Relaxed crystal structures

ScCoSi2 (Cmcm), relaxed in r2SCAN:
{"group": "Cmcm", "cell": {"a": 3.855, "b": 9.301, "c": 6.12}, "sites": [["Sc", "4c", 0, 0.0695, 0.25], ["Co", "4c", 0, 0.7925, 0.25], ["Si", "8f", 0, 0.3582, 0.052]]}

LuCoSi2 (Cmcm), relaxed in r2SCAN:
{"group": "Cmcm", "cell": {"a": 3.816, "b": 10.076, "c": 6.238}, "sites": [["Lu", "4c", 0, 0.065, 0.25], ["Co", "4c", 0, 0.795, 0.25], ["Si", "8f", 0, 0.3397, 0.0529]]}

ScCoSi2 (P63/mmc), relaxed in r2SCAN:
{"group": "P6_3/mmc", "cell": {"a": 3.808, "c": 9.027}, "sites": [["Sc", "2d", "1/3", "2/3", 0.75], ["Co", "2a", 0, 0, 0], ["Si", "4f", "1/3", "2/3", 0.0703]]}

LuCoSi2 (P63/mmc), relaxed in r2SCAN:
{"group": "P6_3/mmc", "cell": {"a": 3.839, "c": 9.401}, "sites": [["Lu", "2d", "1/3", "2/3", 0.75], ["Co", "2a", 0, 0, 0], ["Si", "4f", "1/3", "2/3", 0.0651]]}

ScCoSi2 (R-3m), relaxed in r2SCAN:
{"group": "R-3m", "cell": {"a": 3.808, "c": 13.89}, "sites": [["Sc", "3b", 0, 0, 0.5], ["Co", "3a", 0, 0, 0], ["Si", "6c", 0, 0, 0.2884]]}
